Relaxed surfaces of IrRhSnTe (Pmn21)

Miller indices refer to the conventional cell with roughly a = 3.9 Å, b = 6.0 Å, c = 6.4 Å. A slab's termination, or an adsorbate's site, needn't be the most stable one. Unless it was free, the lattice is the bulk crystal's, which may come from another functional.

A (001) slab (4 Ir, 4 Rh, 4 Sn and 4 Te atoms), relaxed in RPBE with the first 11 atoms held:
16
Lattice="4.0437 0 0 0 6.04 0 0 0 26.0823" pbc="T T F"
Sn 2.022 0.226 5.969
Ir 0 4.632 6.767
Rh 0 1.524 7.172
Te 2.022 3.264 7.791
Sn 0 5.766 9.159
Ir 2.022 1.484 9.773
Rh 2.022 4.466 10.463
Te 0 2.644 11.185
Sn 2.022 0.274 12.398
Ir 0 4.556 13.012
Rh 0 1.574 13.702
Te 2.022 3.401 14.362
Sn 0 5.848 15.75
Ir 2.022 1.596 16.255
Rh 2.022 4.411 16.704
Te 0 2.605 17.721

A (001) slab with H added as an adsorbate (1 H, 8 Ir, 8 Rh, 8 Sn and 8 Te atoms), relaxed in RPBE with the first 22 atoms held:
33
Lattice="4.0437 6.04 0 -4.0437 6.04 0 0 0 26.0823" pbc="T T F"
Sn -2.022 6.266 5.969
Sn 2.022 6.266 5.969
Ir 0 4.632 6.767
Ir 0 10.672 6.767
Rh 0 1.524 7.172
Rh 0 7.564 7.172
Te -2.022 3.264 7.791
Te 2.022 3.264 7.791
Sn 0 5.766 9.159
Sn 0 11.807 9.159
Ir -2.022 7.524 9.773
Ir 2.022 7.524 9.773
Rh -2.022 4.466 10.463
Rh 2.022 4.466 10.463
Te 0 2.644 11.185
Te 0 8.684 11.185
Sn -2.022 6.314 12.398
Sn 2.022 6.314 12.398
Ir 0 4.556 13.012
Ir 0 10.596 13.012
Rh 0 1.574 13.702
Rh 0 7.614 13.702
Te -2.022 3.334 14.375
Te 2.022 3.474 14.374
Sn -0.113 5.848 15.732
Sn 0.113 11.887 15.732
Ir -2.023 7.769 16.253
Ir 2.022 7.49 16.412
Rh -2.021 4.263 16.735
Rh 2.021 4.563 16.753
H 2.023 6.241 17.582
Te 0.036 2.69 17.78
Te -0.038 8.728 17.78

A (101) slab (6 Ir, 6 Rh, 6 Sn and 6 Te atoms), relaxed in RPBE with the first 8 atoms held:
24
Lattice="6.04 0 0 0 7.6361 0 0 0 23.5576" pbc="T T F"
Te 2.644 2.873 10.6
Te 3.396 6.691 10.6
Ir 1.484 0.605 11.568
Ir 4.556 4.423 11.568
Rh 4.466 1.19 11.933
Rh 1.574 5.008 11.933
Sn 0.274 2.831 12.957
Sn 5.766 6.649 12.957
Te 3.386 1.096 7.156
Te 2.654 4.914 7.156
Ir 1.534 2.689 8.303
Ir 4.506 6.507 8.303
Rh 4.383 3.219 8.544
Rh 1.657 7.037 8.544
Sn 5.761 1.052 9.437
Sn 0.279 4.87 9.437
Te 2.643 0.757 14.163
Te 3.397 4.575 14.163
Ir 4.629 2.294 15.004
Ir 1.412 6.112 15.004
Rh 1.567 2.989 15.19
Rh 4.473 6.807 15.19
Sn 0.319 0.72 16.387
Sn 5.721 4.538 16.387

A (101) slab with H added as an adsorbate (1 H, 6 Ir, 6 Rh, 6 Sn and 6 Te atoms), relaxed in RPBE with the first 16 atoms held:
25
Lattice="6.04 0 0 0 7.6361 0 0 0 23.5576" pbc="T T F"
Sn 0.319 0.72 5.92
Sn 5.721 4.538 5.92
Rh 1.567 2.989 7.117
Rh 4.473 6.807 7.117
Ir 4.629 2.294 7.303
Ir 1.412 6.112 7.303
Te 2.643 0.757 8.145
Te 3.397 4.575 8.145
Sn 0.274 2.831 9.35
Sn 5.766 6.649 9.35
Rh 4.466 1.19 10.375
Rh 1.574 5.008 10.375
Ir 1.484 0.605 10.74
Ir 4.556 4.423 10.74
Te 2.644 2.873 11.707
Te 3.396 6.691 11.707
Sn 5.788 1.068 12.868
Sn 0.29 4.873 12.872
Rh 4.386 3.22 13.761
Rh 1.669 7.033 13.757
Ir 4.517 6.526 13.992
Ir 1.512 2.709 14.15
Te 3.409 1.107 15.163
Te 2.667 4.97 15.202
H 0.569 2.575 15.444

A (101) slab with H added as an adsorbate (1 H, 6 Ir, 6 Rh, 6 Sn and 6 Te atoms), relaxed in RPBE with the first 16 atoms held:
25
Lattice="6.04 0 0 0 7.6361 0 0 0 23.5576" pbc="T T F"
Te 3.386 1.096 5.906
Te 2.654 4.914 5.906
Ir 1.534 2.689 7.053
Ir 4.506 6.507 7.053
Rh 4.383 3.219 7.294
Rh 1.657 7.037 7.294
Sn 5.761 1.052 8.187
Sn 0.279 4.87 8.187
Te 2.644 2.873 9.35
Te 3.396 6.691 9.35
Ir 1.484 0.605 10.318
Ir 4.556 4.423 10.318
Rh 4.466 1.19 10.683
Rh 1.574 5.008 10.683
Sn 0.274 2.831 11.707
Sn 5.766 6.649 11.707
Te 2.627 0.725 12.87
Te 3.401 4.554 12.904
Ir 1.433 6.103 13.722
Ir 4.553 2.231 13.809
Rh 4.477 6.767 13.939
Rh 1.549 2.96 13.953
Sn 0.355 0.687 15.145
Sn 5.787 4.587 15.186
H 4.223 2.452 15.359
